Relaxed surfaces of Hf8C4N3 (C2/m)

Miller indices refer to the conventional cell with roughly a = 9.2 Å, b = 9.2 Å, c = 6.5 Å, beta = 134.8°. A slab's termination, or an adsorbate's site, needn't be the most stable one. Unless it was free, the lattice is the bulk crystal's, which may come from another functional.

A (001) slab (12 C, 24 Hf and 9 N atoms), relaxed in r2SCAN with the first 15 atoms held:
45
Lattice="6.4837 0 0 -0.0146 6.4836 0 0 0 26.5431" pbc="T T F"
Hf 0.006 0.006 12.094
Hf 3.23 0.018 12.152
C 1.62 1.624 12.152
N 4.862 1.624 12.152
Hf 0.01 3.23 12.152
Hf 3.235 3.242 12.21
N 1.613 4.866 12.152
N 4.855 4.866 12.152
C 3.248 0.006 14.449
Hf 1.652 1.656 14.449
Hf 4.828 1.663 14.449
C -0.001 3.248 14.449
C 3.24 3.248 14.449
Hf 1.653 4.832 14.449
Hf 4.829 4.84 14.448
N 1.624 1.628 7.494
N 4.846 1.628 7.539
N 1.617 4.85 7.539
C 4.839 4.85 7.467
Hf 3.236 3.244 7.614
Hf 6.464 3.247 7.659
Hf 3.233 6.471 7.659
Hf 6.461 6.475 7.656
C 6.474 3.243 9.814
C 3.228 6.481 9.814
Hf 1.588 1.591 9.875
Hf 4.896 1.582 9.884
Hf 1.571 4.9 9.884
Hf 4.878 4.889 9.884
C 6.468 6.482 9.854
Hf 0.002 0.002 16.731
Hf 3.252 3.26 16.703
Hf 6.47 3.268 16.709
Hf 3.254 6.478 16.709
N 1.624 1.628 16.775
N 4.869 1.63 16.758
N 1.619 4.873 16.758
C 4.862 4.873 16.757
Hf 1.59 1.594 18.925
Hf 4.918 1.587 18.925
Hf 1.576 4.921 18.925
C 0.018 0.018 19.001
Hf 4.904 4.916 18.956
C 3.249 0.02 19.086
C 0.012 3.249 19.086

A (010) slab (12 C, 24 Hf and 9 N atoms), relaxed in r2SCAN with the first 15 atoms held:
45
Lattice="6.4808 0 0 -0.0204 6.4923 0 0 0 26.5264" pbc="T T F"
C 3.24 0 12.09
Hf 1.644 1.652 12.09
Hf 4.812 1.661 12.09
N -0.01 3.246 12.09
C 3.23 3.246 12.09
Hf 1.649 4.831 12.09
Hf 4.817 4.84 12.09
Hf 3.23 3.246 14.333
Hf 0 0 14.437
Hf 3.24 0 14.364
C 1.615 1.623 14.385
N 4.855 1.623 14.385
Hf -0.01 3.246 14.406
N 1.605 4.869 14.385
C 4.845 4.869 14.385
C 0 0 7.51
N 3.24 0 7.484
C -0.01 3.246 7.462
Hf 1.574 1.583 7.597
Hf 4.912 1.57 7.629
Hf 1.548 4.923 7.629
Hf 4.887 4.91 7.597
Hf 0 0 9.81
Hf 3.24 0 9.849
C 1.613 1.622 9.778
N 4.856 1.624 9.792
Hf -0.01 3.246 9.822
Hf 3.23 3.246 9.832
N 1.604 4.868 9.792
C 4.847 4.87 9.778
C 0 0 16.688
N 3.24 0 16.737
Hf 1.592 1.601 16.662
Hf 4.906 1.583 16.651
C -0.01 3.246 16.714
Hf 1.554 4.909 16.651
Hf 4.869 4.891 16.662
Hf 0 0 18.894
Hf 3.24 0 18.874
Hf -0.01 3.246 18.885
Hf 3.23 3.246 18.946
N 4.837 1.626 18.954
N 1.623 4.866 18.954
C 1.63 1.627 19.071
C 4.83 4.866 19.071

A (20-1) slab (12 C, 24 Hf and 9 N atoms), relaxed in r2SCAN with the first 15 atoms held:
45
Lattice="6.4939 0 0 -0.0059 6.4939 0 0 0 26.4934" pbc="T T F"
Hf 1.664 1.654 12.084
Hf 4.834 1.659 12.088
N 0.003 3.241 12.084
C 3.25 3.241 12.084
Hf 1.666 4.824 12.079
Hf 4.835 4.828 12.084
N 3.247 6.488 12.084
Hf 3.252 3.239 14.333
Hf 3.27 0.006 14.373
C 1.631 1.615 14.373
C 4.878 1.615 14.373
Hf 6.485 3.224 14.373
N 1.628 4.862 14.373
C 4.875 4.862 14.373
Hf 0.003 6.485 14.414
N 3.254 0.009 7.497
C 6.488 0.005 7.482
N 6.482 3.24 7.497
Hf 1.573 1.574 7.605
Hf 4.924 1.568 7.638
Hf 1.562 4.927 7.607
Hf 4.915 4.919 7.605
C 1.624 1.621 9.778
N 4.872 1.621 9.776
Hf 0.016 3.264 9.836
Hf 3.24 3.251 9.827
C 1.622 4.868 9.794
C 4.869 4.869 9.778
Hf 0.001 6.487 9.808
Hf 3.224 6.474 9.836
Hf 1.607 1.58 16.647
Hf 4.923 1.57 16.639
Hf 1.593 4.897 16.644
Hf 4.909 4.885 16.647
N 0.012 3.233 16.705
C 0.007 6.481 16.679
N 3.255 6.479 16.705
N 4.876 1.617 18.938
Hf 0.023 3.236 18.855
Hf 0.013 6.475 18.895
Hf 3.252 6.468 18.855
C 1.651 1.615 19.006
Hf 3.261 3.23 18.986
C 1.65 4.84 18.963
C 4.874 4.841 19.006
